Relaxed structures from a DFT study of La in place of Hf paired with a vacancy of O at the 180° domain wall on (010) in polar orthorhombic (Pca21) HfO2

They can include metastable forms and reference structures, such as a clean host or a free molecule. Learned potentials proposed many of the starting structures, and made any amorphous part.

The defect with the wall at one place (Hf55LaO111, charge +1), relaxed in r2SCAN+rVV10:
167
Lattice="5.0433 5.2312 0 -5.0433 5.2312 0 0.0001 0.0002 35.0619" pbc="T T T"
O -1.278 1.358 0.262
O -3.8 6.468 0.264
O 1.242 6.468 0.263
O -1.278 6.589 0.262
Hf 0.024 2.79 1.178
Hf -2.498 5.04 1.18
Hf 2.545 5.04 1.179
Hf 0.024 8.021 1.178
O -3.137 3.269 2.125
O 1.906 3.269 2.125
O -0.614 4.564 2.124
O -0.614 9.795 2.124
O -0.603 1.946 2.908
O -3.123 5.89 2.909
O 1.92 5.89 2.908
O -0.603 7.178 2.908
Hf 0.05 0.174 3.852
Hf 0.05 5.405 3.852
Hf -2.471 7.665 3.853
Hf 2.572 7.665 3.853
O -1.214 3.858 4.791
O -3.735 3.985 4.791
O 1.308 3.985 4.791
O -1.214 9.089 4.792
O 1.312 1.37 5.231
O -1.209 6.474 5.231
O 3.834 6.474 5.231
O 1.312 6.601 5.231
Hf 0.056 2.793 6.154
Hf -2.466 5.053 6.155
Hf 2.577 5.053 6.155
Hf 0.056 8.024 6.154
O -3.113 3.281 7.114
O 1.93 3.282 7.115
O -0.59 4.568 7.113
O -0.589 9.799 7.113
O -0.588 1.96 7.898
O -3.108 5.893 7.899
O 1.935 5.893 7.899
O -0.588 7.191 7.898
Hf 0.056 0.186 8.827
Hf 0.056 5.418 8.827
Hf -2.466 7.669 8.829
Hf 2.578 7.67 8.829
O 1.283 3.873 9.764
O -1.239 3.987 9.76
O 3.803 3.987 9.76
O 1.283 9.104 9.761
O 1.311 1.378 10.224
O -1.21 6.483 10.225
O 3.834 6.482 10.224
O 1.311 6.608 10.223
Hf 0.008 2.804 11.116
Hf -2.512 5.059 11.118
Hf 2.531 5.059 11.115
Hf 0.011 8.035 11.114
O -1.867 3.29 12.087
O -4.387 4.575 12.089
O 0.66 4.572 12.094
O -1.858 8.527 12.091
O 0.635 1.966 12.87
O -1.883 5.903 12.87
O 3.159 5.901 12.87
O 0.637 7.2 12.868
Hf -0.02 0.186 13.786
Hf -0.01 5.423 13.791
Hf -2.533 7.682 13.785
Hf 2.507 7.679 13.791
O 1.271 3.866 14.767
O -1.255 4.002 14.75
O 3.775 4.005 14.779
O 1.263 9.101 14.759
O -1.279 1.391 15.2
O -3.799 6.481 15.179
O 1.249 6.472 15.185
O -1.28 6.636 15.196
Hf 0.006 2.793 16.083
Hf -2.536 5.084 16.085
Hf 2.52 5.074 16.113
Hf -0.004 8.044 16.11
O -1.819 3.335 17.076
O 0.68 4.538 17.1
O -4.375 4.58 17.094
O -1.807 8.577 17.189
O 0.642 1.938 17.849
O -1.874 5.934 17.836
O 0.684 7.164 17.799
O 3.178 5.893 17.879
Hf -0.06 5.416 18.725
Hf 2.554 7.723 18.728
Hf -0.02 0.186 18.808
Hf -2.571 7.684 18.824
O 1.265 9.091 19.624
O 1.237 3.89 19.763
O -1.282 4.043 19.77
O 3.73 3.984 20.095
O 1.241 6.527 20.085
O -1.293 1.439 20.185
O -3.798 6.473 20.162
O -1.274 6.676 20.205
Hf 0.144 7.999 21.021
Hf -0.032 2.837 21.15
Hf 2.374 5.23 21.057
Hf -2.509 5.095 21.152
O -4.315 4.511 21.899
O 0.597 4.654 22.066
O -1.861 3.306 22.172
O 0.852 2.113 22.773
O 2.915 5.841 22.84
O -1.911 6.039 22.876
O 0.511 7.281 22.877
La -0.029 0.081 23.83
Hf -0.084 5.377 23.883
Hf 2.427 7.658 23.92
Hf -2.654 7.575 24.153
O -1.365 3.994 24.831
O 1.115 3.838 24.861
O 3.604 3.834 24.898
O 1.249 8.918 25.028
O 1.164 6.391 25.204
O -1.304 6.49 25.338
O 3.634 6.65 25.317
O 1.256 1.323 25.442
Hf -0.115 2.788 26.3
Hf -2.587 4.991 26.328
Hf 2.413 5.044 26.276
Hf -0.096 7.949 26.309
O 3.107 3.275 27.247
O 0.589 4.55 27.229
O 0.566 9.772 27.222
O -1.902 3.297 27.281
O 0.576 1.933 28.001
O -1.915 5.902 27.994
O 3.12 5.897 27.965
O 0.639 7.124 27.966
Hf -0.074 0.155 28.958
Hf -0.069 5.381 28.982
Hf 2.463 7.644 28.991
Hf -2.601 7.659 28.973
O 1.188 3.84 29.897
O -1.33 3.978 29.905
O 3.709 3.98 29.895
O 1.19 9.062 29.885
O -3.846 6.452 30.324
O 1.198 6.454 30.325
O -1.32 6.593 30.322
O 3.72 6.584 30.327
Hf -0.067 2.775 31.285
Hf -2.592 5.041 31.282
Hf 2.456 5.036 31.287
Hf -0.068 8.011 31.28
O -1.935 3.262 32.216
O 3.11 3.263 32.217
O 0.589 4.551 32.218
O 0.587 9.784 32.215
O 0.609 1.938 32.998
O -1.914 5.881 32.995
O 3.13 5.881 32.998
O 0.609 7.169 32.994
Hf -0.033 0.17 33.956
Hf -0.033 5.402 33.955
Hf -2.554 7.653 33.958
Hf 2.488 7.653 33.957
O -1.251 3.851 34.861
O -3.772 3.975 34.86
O 1.272 3.975 34.86
O -1.251 9.082 34.862

The defect with the wall at one place (Hf55LaO111, charge +1), relaxed in r2SCAN+rVV10:
167
Lattice="5.0433 5.2312 0 -5.0433 5.2312 0 0.0001 0.0002 35.0619" pbc="T T T"
O -1.234 1.389 0.212
O -3.757 6.494 0.218
O 1.286 6.494 0.217
O -1.233 6.621 0.215
Hf 0.067 2.817 1.102
Hf -2.453 5.073 1.108
Hf 2.59 5.074 1.106
Hf 0.07 8.048 1.105
O -3.102 3.309 2.082
O 1.933 3.315 2.088
O -0.581 4.588 2.087
O -0.582 9.818 2.086
O -0.558 1.984 2.856
O -3.076 5.92 2.863
O 1.964 5.922 2.862
O -0.556 7.214 2.862
Hf 0.095 0.209 3.778
Hf 0.104 5.438 3.777
Hf -2.426 7.704 3.777
Hf 2.621 7.701 3.781
O -1.176 3.885 4.764
O -3.705 4.025 4.755
O 1.352 4.037 4.781
O -1.19 9.117 4.759
O -1.162 1.258 5.168
O 1.363 1.435 5.181
O -1.155 6.497 5.179
O 1.367 6.657 5.194
Hf 0.085 2.829 6.101
Hf -2.427 5.11 6.082
Hf 2.609 5.111 6.105
Hf 0.076 8.052 6.082
O -3.18 3.384 7.118
O -0.62 4.578 7.137
O -0.627 9.787 7.095
O 1.859 3.399 7.196
O -0.631 1.956 7.774
O -3.068 5.98 7.793
O -0.562 7.188 7.847
O 1.932 5.944 7.868
Hf 0.163 0.202 8.718
Hf 2.604 7.757 8.738
Hf 0.132 5.436 8.797
Hf -2.36 7.754 8.788
O -1.16 3.859 9.759
O -1.112 9.161 9.781
O -3.657 4.123 9.853
O 1.351 1.531 10.041
O -1.128 1.247 10.054
O 1.37 4.113 10.096
O -1.139 6.477 10.192
O 1.369 6.792 10.172
Hf -0.009 2.732 11.056
Hf 2.658 5.316 11.14
Hf -2.394 5.138 11.172
Hf 0.024 8.031 11.184
O -0.663 4.424 12.18
O -3.43 3.632 12.341
O 3.567 3.941 12.321
O -1.007 1.792 12.524
O -3.202 6.537 12.491
O 1.79 5.929 12.823
O -0.518 7.01 12.883
La -4.901 5.263 13.742
Hf 0.12 5.301 13.913
Hf 2.573 7.622 13.946
Hf -2.221 7.649 13.966
O 1.484 3.931 14.721
O -1.068 3.744 14.802
O -3.538 3.871 14.996
O -1.09 8.919 15.072
O -1.13 6.36 15.222
O -1.211 1.267 15.278
O 1.354 6.508 15.27
O -3.569 6.588 15.257
Hf 0.155 2.699 16.229
Hf -2.357 5.009 16.297
Hf 2.682 4.999 16.274
Hf 0.209 7.945 16.346
O 1.955 3.269 17.214
O -0.511 4.501 17.176
O -3.055 3.269 17.304
O -0.535 9.75 17.262
O -0.544 1.89 17.945
O 1.957 5.89 17.941
O -3.077 5.885 17.953
O -0.591 7.087 17.954
Hf 0.132 5.348 18.94
Hf -2.403 7.643 18.945
Hf -4.905 5.366 18.962
Hf 2.671 7.622 18.979
O -1.117 3.813 19.875
O -3.643 3.965 19.898
O 1.401 3.963 19.881
O -1.126 9.036 19.884
O -1.124 1.197 20.315
O -1.131 6.429 20.299
O -3.648 6.583 20.307
O 1.385 6.562 20.302
Hf 0.14 2.761 21.271
Hf -2.383 5.027 21.268
Hf 2.658 5.016 21.271
Hf 0.135 7.985 21.261
O -3.039 3.245 22.203
O 1.997 3.25 22.208
O -0.518 4.537 22.203
O -0.522 9.763 22.206
O -0.539 1.923 22.983
O -3.062 5.868 22.981
O 1.984 5.867 22.983
O -0.543 7.153 22.98
Hf 0.103 0.156 23.939
Hf 0.105 5.39 23.939
Hf -2.417 7.64 23.945
Hf 2.626 7.642 23.941
O -1.199 3.965 24.847
O -1.2 9.194 24.849
O 1.324 3.841 24.851
O 1.324 9.073 24.85
O -1.169 1.227 25.314
O -1.17 6.459 25.314
O -3.693 6.58 25.311
O 1.35 6.58 25.31
Hf 0.049 2.782 26.225
Hf -2.472 5.033 26.229
Hf 2.571 5.033 26.229
Hf 0.049 8.014 26.226
O -1.831 3.264 27.176
O -4.355 4.558 27.176
O 0.687 4.558 27.176
O -1.831 8.496 27.177
O 0.678 1.944 27.958
O -1.847 5.886 27.96
O 3.197 5.886 27.96
O 0.678 7.175 27.958
Hf 0.024 0.172 28.899
Hf 0.024 5.403 28.899
Hf -2.498 7.664 28.902
Hf 2.545 7.664 28.903
O 1.29 3.858 29.844
O -1.233 3.985 29.843
O 3.81 3.986 29.843
O 1.29 9.09 29.844
O -1.237 1.371 30.282
O -3.76 6.475 30.283
O 1.283 6.475 30.283
O -1.237 6.603 30.282
Hf 0.02 2.796 31.203
Hf -2.501 5.057 31.206
Hf 2.542 5.057 31.206
Hf 0.02 8.027 31.203
O -1.852 3.288 32.168
O -4.377 4.572 32.166
O 0.666 4.572 32.167
O -1.852 8.519 32.168
O 0.666 1.967 32.951
O -1.859 5.9 32.951
O 3.185 5.9 32.951
O 0.666 7.198 32.95
Hf 0.021 0.195 33.877
Hf 0.021 5.427 33.877
Hf -2.5 7.678 33.881
Hf 2.542 7.679 33.88
O -1.206 3.885 34.817
O -3.726 3.998 34.813
O 1.318 3.998 34.814
O -1.206 9.115 34.818

The defect with the wall at one place (Hf55LaO111, charge +1), relaxed in r2SCAN+rVV10:
167
Lattice="5.0433 5.2312 0 -5.0433 5.2312 0 0.0001 0.0002 35.0619" pbc="T T T"
O -1.272 1.368 0.239
O -3.795 6.475 0.24
O 1.249 6.475 0.24
O -1.272 6.6 0.238
Hf 0.031 2.797 1.141
Hf -2.491 5.049 1.143
Hf 2.553 5.049 1.143
Hf 0.031 8.028 1.141
O -3.131 3.28 2.102
O 1.912 3.279 2.102
O -0.608 4.57 2.101
O -0.608 9.802 2.102
O -0.591 1.957 2.885
O -3.111 5.896 2.885
O 1.932 5.896 2.885
O -0.591 7.188 2.885
Hf 0.062 0.182 3.815
Hf 0.061 5.413 3.814
Hf -2.46 7.673 3.816
Hf 2.584 7.673 3.816
O -1.207 3.866 4.769
O -3.728 3.993 4.769
O 1.315 3.991 4.767
O -1.206 9.098 4.769
O -1.195 1.249 5.21
O 1.326 1.379 5.208
O -1.195 6.481 5.208
O 1.326 6.61 5.206
Hf 0.065 2.801 6.119
Hf -2.454 5.062 6.12
Hf 2.585 5.063 6.117
Hf 0.067 8.031 6.116
O -3.104 3.292 7.092
O 1.938 3.292 7.089
O -0.576 4.575 7.09
O -0.586 9.8 7.096
O -0.572 1.967 7.879
O -3.096 5.899 7.875
O 1.951 5.899 7.873
O -0.572 7.2 7.875
Hf 0.066 0.19 8.792
Hf 0.074 5.428 8.796
Hf -2.447 7.679 8.787
Hf 2.591 7.676 8.794
O 1.306 3.882 9.743
O -1.221 3.996 9.728
O 1.298 9.115 9.736
O 3.811 3.991 9.754
O -1.194 1.254 10.21
O 1.329 1.391 10.191
O -1.195 6.496 10.206
O 1.331 6.617 10.198
Hf 0.031 2.805 11.067
Hf -2.51 5.08 11.069
Hf 2.549 5.066 11.097
Hf 0.025 8.051 11.092
O -1.83 3.313 12.037
O -4.383 4.601 12.058
O 0.671 4.562 12.063
O -1.819 8.558 12.147
O -1.887 5.92 12.84
O 0.665 7.184 12.809
O 0.628 1.956 12.851
O 3.164 5.877 12.884
Hf -0.052 5.423 13.711
Hf 2.562 7.721 13.713
Hf -0.011 0.193 13.793
Hf -2.562 7.682 13.808
O 1.278 9.101 14.601
O 1.246 3.897 14.74
O -1.272 4.037 14.746
O 3.738 3.98 15.068
O -3.786 6.481 15.149
O 1.255 6.532 15.073
O -1.281 1.436 15.173
O -1.263 6.673 15.193
Hf 2.385 5.23 16.037
Hf 0.154 8.002 16.001
Hf -0.022 2.839 16.13
Hf -2.5 5.094 16.133
O -4.312 4.516 16.875
O 0.602 4.656 17.045
O -1.859 3.305 17.15
O 0.859 2.115 17.755
O 2.917 5.839 17.823
O -1.909 6.036 17.86
O 0.512 7.285 17.859
La -0.023 0.081 18.811
Hf -0.08 5.379 18.864
Hf 2.431 7.658 18.901
Hf -2.649 7.576 19.135
O 1.119 3.838 19.842
O -1.361 3.995 19.811
O 3.608 3.836 19.879
O 1.253 8.919 20.009
O 1.168 6.393 20.184
O -1.299 6.491 20.32
O 3.638 6.651 20.298
O 1.26 1.324 20.423
Hf -0.111 2.789 21.281
Hf -2.583 4.992 21.309
Hf 2.417 5.045 21.256
Hf -0.093 7.95 21.291
O 3.112 3.277 22.23
O 0.594 4.549 22.211
O 0.571 9.771 22.204
O -1.897 3.3 22.263
O 3.123 5.899 22.944
O 0.642 7.123 22.945
O 0.579 1.933 22.98
O -1.913 5.904 22.973
Hf -0.075 0.155 23.938
Hf -0.07 5.381 23.962
Hf 2.461 7.646 23.971
Hf -2.602 7.661 23.953
O 1.185 3.836 24.884
O -1.332 3.983 24.892
O 3.706 3.985 24.881
O 1.187 9.058 24.872
O -3.847 6.446 25.302
O 1.197 6.448 25.302
O -1.32 6.6 25.3
O 3.719 6.591 25.305
Hf -0.066 2.772 26.269
Hf -2.591 5.045 26.266
Hf 2.456 5.04 26.271
Hf -0.068 8.008 26.264
O -1.913 3.278 27.219
O 3.132 3.279 27.22
O 0.611 4.536 27.222
O 0.61 9.77 27.218
O 0.624 1.92 27.962
O -1.9 5.9 27.959
O 3.145 5.9 27.962
O 0.623 7.152 27.958
Hf -0.05 0.162 28.94
Hf -0.051 5.394 28.939
Hf -2.572 7.661 28.942
Hf 2.47 7.661 28.94
O 1.212 3.843 29.873
O -1.311 3.983 29.872
O 3.733 3.983 29.872
O 1.211 9.074 29.872
O -1.307 1.366 30.302
O -3.829 6.461 30.303
O 1.213 6.461 30.302
O -1.308 6.597 30.302
Hf -0.05 2.784 31.245
Hf -2.571 5.046 31.247
Hf 2.471 5.047 31.247
Hf -0.05 8.015 31.246
O -1.917 3.273 32.193
O 3.127 3.274 32.193
O 0.604 4.56 32.193
O 0.604 9.791 32.193
O 0.617 1.949 32.974
O -1.905 5.887 32.974
O 3.138 5.887 32.974
O 0.618 7.18 32.974
Hf -0.024 0.178 33.919
Hf -0.024 5.41 33.919
Hf -2.546 7.661 33.92
Hf 2.497 7.661 33.92
O -1.245 3.861 34.838
O -3.766 3.981 34.837
O 1.277 3.981 34.837
O -1.245 9.093 34.838

The defect with the wall at one place (Hf55LaO111, charge +1), relaxed in r2SCAN+rVV10:
167
Lattice="5.0433 5.2312 0 -5.0433 5.2312 0 0.0001 0.0002 35.0619" pbc="T T T"
O -1.278 1.37 0.238
O -3.801 6.478 0.24
O 1.242 6.478 0.24
O -1.279 6.602 0.238
Hf 0.024 2.799 1.141
Hf -2.498 5.052 1.143
Hf 2.545 5.052 1.143
Hf 0.023 8.031 1.141
O -3.142 3.284 2.104
O 1.901 3.284 2.103
O -0.619 4.572 2.103
O -0.619 9.803 2.103
O -0.602 1.96 2.883
O -3.122 5.899 2.884
O 1.921 5.899 2.884
O -0.602 7.191 2.883
Hf 0.052 0.186 3.814
Hf 0.051 5.416 3.814
Hf -2.47 7.677 3.816
Hf 2.574 7.677 3.815
O -1.219 3.866 4.772
O -3.739 4.001 4.776
O 1.304 4 4.772
O -1.218 9.098 4.775
O 1.314 1.39 5.204
O -1.206 6.48 5.205
O 3.837 6.478 5.206
O 1.314 6.621 5.204
Hf 0.049 2.802 6.121
Hf -2.47 5.07 6.123
Hf 2.569 5.07 6.12
Hf 0.051 8.033 6.12
O -3.146 3.315 7.118
O 1.895 3.314 7.115
O -0.618 4.566 7.107
O -0.632 9.787 7.12
O -0.611 1.958 7.859
O -3.127 5.927 7.856
O 1.918 5.923 7.856
O -0.605 7.189 7.859
Hf 0.063 0.194 8.789
Hf 0.07 5.422 8.792
Hf -2.446 7.694 8.792
Hf 2.584 7.689 8.801
O -1.204 3.877 9.755
O -3.737 4.02 9.761
O 1.324 4.013 9.769
O -1.196 9.102 9.8
O -1.18 1.244 10.207
O 1.34 1.404 10.185
O -1.179 6.488 10.199
O 1.332 6.626 10.194
Hf 0.079 2.807 11.09
Hf -2.458 5.088 11.087
Hf 2.591 5.068 11.121
Hf 0.071 8.035 11.116
O -3.081 3.296 12.024
O 1.916 3.31 12.107
O -0.613 4.569 12.085
O -0.634 9.766 12.208
O -0.535 1.967 12.852
O -3.104 5.922 12.859
O 1.934 5.918 12.852
O -0.59 7.211 12.881
Hf -2.386 2.481 13.7
Hf 0.12 0.207 13.838
Hf 0.04 5.414 13.757
Hf -2.45 7.694 13.808
O 1.313 9.096 14.589
O 1.278 3.919 14.733
O -1.235 3.999 14.74
O 3.73 3.887 15.116
O 1.374 6.66 15.106
O -1.179 1.261 15.186
O 1.365 1.425 15.187
O -1.15 6.494 15.217
Hf 2.41 5.223 16.04
Hf 0.179 8.001 16.021
Hf 0.017 2.833 16.126
Hf -2.452 5.071 16.137
O -4.319 4.568 16.821
O 0.583 4.67 17.026
O -1.872 3.27 17.126
O 0.837 2.137 17.794
O 2.895 5.809 17.848
O -1.918 6.022 17.874
O 0.5 7.316 17.89
La -0.006 0.071 18.8
Hf -0.064 5.381 18.87
Hf 2.449 7.649 18.911
Hf -2.639 7.574 19.141
O 1.139 3.846 19.849
O -1.341 3.987 19.802
O 3.627 3.831 19.885
O 1.273 8.922 20.01
O 1.184 6.397 20.194
O -1.284 6.485 20.323
O 3.658 6.642 20.298
O 1.273 1.32 20.426
Hf -0.095 2.786 21.282
Hf -2.568 4.99 21.309
Hf 2.435 5.042 21.257
Hf -0.077 7.951 21.291
O 3.124 3.274 22.232
O 0.607 4.547 22.213
O 0.585 9.769 22.207
O -1.883 3.295 22.26
O 3.134 5.898 22.947
O 0.65 7.123 22.949
O 0.589 1.931 22.982
O -1.904 5.9 22.977
Hf -0.065 0.154 23.94
Hf -0.06 5.379 23.963
Hf 2.471 7.645 23.972
Hf -2.592 7.659 23.955
O 1.194 3.835 24.885
O -1.324 3.981 24.892
O 3.715 3.984 24.883
O 1.196 9.058 24.873
O -3.839 6.446 25.304
O 1.206 6.448 25.303
O -1.312 6.598 25.302
O 3.727 6.59 25.306
Hf -0.059 2.772 26.269
Hf -2.584 5.044 26.267
Hf 2.464 5.039 26.272
Hf -0.06 8.008 26.265
O -1.907 3.277 27.22
O 3.138 3.279 27.221
O 0.616 4.536 27.222
O 0.615 9.77 27.219
O 0.627 1.92 27.963
O -1.897 5.9 27.961
O 3.148 5.9 27.963
O 0.626 7.152 27.959
Hf -0.048 0.162 28.94
Hf -0.049 5.395 28.939
Hf -2.57 7.661 28.942
Hf 2.472 7.661 28.941
O 1.213 3.844 29.873
O -1.31 3.984 29.872
O 3.734 3.984 29.872
O 1.213 9.075 29.873
O -1.306 1.366 30.303
O -3.828 6.462 30.303
O 1.214 6.463 30.302
O -1.306 6.597 30.302
Hf -0.051 2.785 31.245
Hf -2.571 5.047 31.247
Hf 2.471 5.047 31.247
Hf -0.051 8.017 31.246
O -1.918 3.274 32.193
O 3.125 3.275 32.193
O 0.602 4.562 32.193
O 0.602 9.793 32.193
O 0.614 1.95 32.974
O -1.909 5.889 32.974
O 3.134 5.889 32.974
O 0.614 7.182 32.974
Hf -0.029 0.18 33.918
Hf -0.029 5.412 33.919
Hf -2.551 7.663 33.92
Hf 2.492 7.663 33.92
O -1.251 3.864 34.838
O -3.772 3.983 34.837
O 1.271 3.983 34.837
O -1.251 9.095 34.838

The defect with the wall at one place (Hf55LaO111, charge +1), relaxed in r2SCAN+rVV10:
167
Lattice="5.0433 5.2312 0 -5.0433 5.2312 0 0.0001 0.0002 35.0619" pbc="T T T"
O -1.216 1.367 0.234
O -3.739 6.475 0.238
O 1.304 6.475 0.238
O -1.215 6.599 0.234
Hf 0.083 2.798 1.136
Hf -2.439 5.053 1.14
Hf 2.604 5.053 1.14
Hf 0.082 8.029 1.135
O -3.09 3.289 2.102
O 1.954 3.289 2.102
O -0.564 4.573 2.101
O -0.564 9.804 2.102
O -0.554 1.968 2.882
O -3.072 5.903 2.884
O 1.971 5.903 2.883
O -0.554 7.199 2.882
Hf 0.095 0.194 3.808
Hf 0.095 5.425 3.809
Hf -2.425 7.684 3.813
Hf 2.617 7.684 3.812
O -1.181 3.878 4.774
O -3.701 4.01 4.773
O 1.343 4.011 4.773
O -1.181 9.108 4.775
O -1.167 1.256 5.202
O 1.353 1.403 5.203
O -1.166 6.487 5.204
O 1.353 6.633 5.202
Hf 0.082 2.814 6.114
Hf -2.439 5.085 6.12
Hf 2.604 5.086 6.118
Hf 0.085 8.044 6.117
O -3.122 3.333 7.115
O 1.913 3.339 7.121
O -0.6 4.573 7.12
O -0.602 9.803 7.118
O -0.587 1.975 7.85
O -3.106 5.94 7.856
O 1.936 5.942 7.856
O -0.585 7.205 7.856
Hf 0.086 0.212 8.788
Hf 0.095 5.441 8.788
Hf -2.435 7.712 8.788
Hf 2.613 7.71 8.793
O -1.186 3.888 9.783
O -3.713 4.038 9.772
O 1.342 4.048 9.797
O -1.2 9.119 9.775
O -1.168 1.263 10.178
O 1.357 1.445 10.193
O -1.161 6.501 10.189
O 1.36 6.667 10.203
Hf 0.076 2.836 11.115
Hf -2.437 5.119 11.098
Hf 2.6 5.119 11.117
Hf 0.067 8.06 11.095
O -3.186 3.391 12.128
O -0.627 4.59 12.146
O -0.63 9.802 12.103
O 1.855 3.404 12.205
O -0.644 1.969 12.792
O -3.081 5.986 12.817
O 1.915 5.953 12.88
O -0.579 7.203 12.861
Hf 0.141 0.214 13.733
Hf 0.11 5.454 13.804
Hf -2.386 7.762 13.808
Hf 2.581 7.763 13.751
O -1.185 3.877 14.76
O -1.134 9.181 14.778
O -3.684 4.119 14.858
O -1.153 1.264 15.073
O 1.331 1.53 15.077
O 1.353 4.109 15.082
O -1.156 6.503 15.209
O 1.348 6.79 15.189
Hf -0.038 2.759 16.062
Hf 2.633 5.309 16.132
Hf -2.41 5.144 16.175
Hf 0.01 8.05 16.192
O -0.66 4.467 17.161
O -3.43 3.651 17.345
O 3.553 3.941 17.303
O -3.154 6.526 17.527
O -0.988 1.829 17.556
O 1.799 5.901 17.846
O -0.48 7.067 17.939
La -4.902 5.276 18.743
Hf 0.077 5.323 18.93
Hf 2.525 7.589 18.953
Hf -2.247 7.676 18.98
O 1.321 3.775 19.667
O -1.225 3.928 19.811
O 1.378 8.912 20.029
O -1.205 9.127 20.033
O -1.241 1.319 20.27
O -1.164 6.434 20.275
O 1.315 6.45 20.284
O -3.596 6.557 20.287
Hf 0.082 2.712 21.207
Hf -2.455 4.976 21.285
Hf 2.588 5.023 21.287
Hf 0.06 7.944 21.33
O 0.733 4.497 22.137
O -1.737 3.246 22.235
O -4.298 4.499 22.245
O -1.794 8.476 22.271
O 0.735 1.879 22.94
O -1.755 5.869 22.953
O 3.269 5.865 22.955
O 0.775 7.088 22.98
Hf 0.069 5.337 23.932
Hf 0.063 0.127 23.953
Hf -2.468 7.617 23.957
Hf 2.602 7.635 23.952
O 1.312 3.802 24.865
O -1.203 3.958 24.887
O 1.323 9.028 24.882
O -1.204 9.188 24.889
O -1.195 1.341 25.299
O -3.722 6.418 25.303
O 1.327 6.412 25.301
O -1.187 6.555 25.293
Hf 0.056 2.751 26.263
Hf -2.464 5.013 26.265
Hf 2.578 5.016 26.262
Hf 0.057 7.974 26.253
O -1.79 3.254 27.22
O -4.316 4.511 27.219
O 0.729 4.512 27.218
O -1.797 8.478 27.214
O 0.731 1.896 27.958
O -1.793 5.878 27.96
O 3.251 5.879 27.957
O 0.731 7.127 27.957
Hf 0.051 0.14 28.93
Hf 0.05 5.373 28.931
Hf -2.473 7.643 28.934
Hf 2.569 7.642 28.935
O 1.307 3.825 29.87
O -1.216 3.967 29.869
O 1.307 9.056 29.871
O -1.217 9.199 29.868
O -1.215 1.349 30.299
O -3.738 6.446 30.3
O 1.305 6.446 30.3
O -1.214 6.58 30.299
Hf 0.037 2.772 31.236
Hf -2.484 5.033 31.241
Hf 2.559 5.032 31.241
Hf 0.036 8.003 31.237
O -1.835 3.262 32.191
O -4.361 4.551 32.189
O 0.683 4.551 32.189
O -1.835 8.493 32.191
O 0.688 1.941 32.971
O -1.838 5.88 32.972
O 3.206 5.88 32.972
O 0.688 7.172 32.971
Hf 0.039 0.173 33.909
Hf 0.039 5.404 33.909
Hf -2.483 7.658 33.914
Hf 2.56 7.658 33.914
O -1.189 3.862 34.838
O -3.708 3.978 34.834
O 1.335 3.978 34.834
O -1.189 9.093 34.838
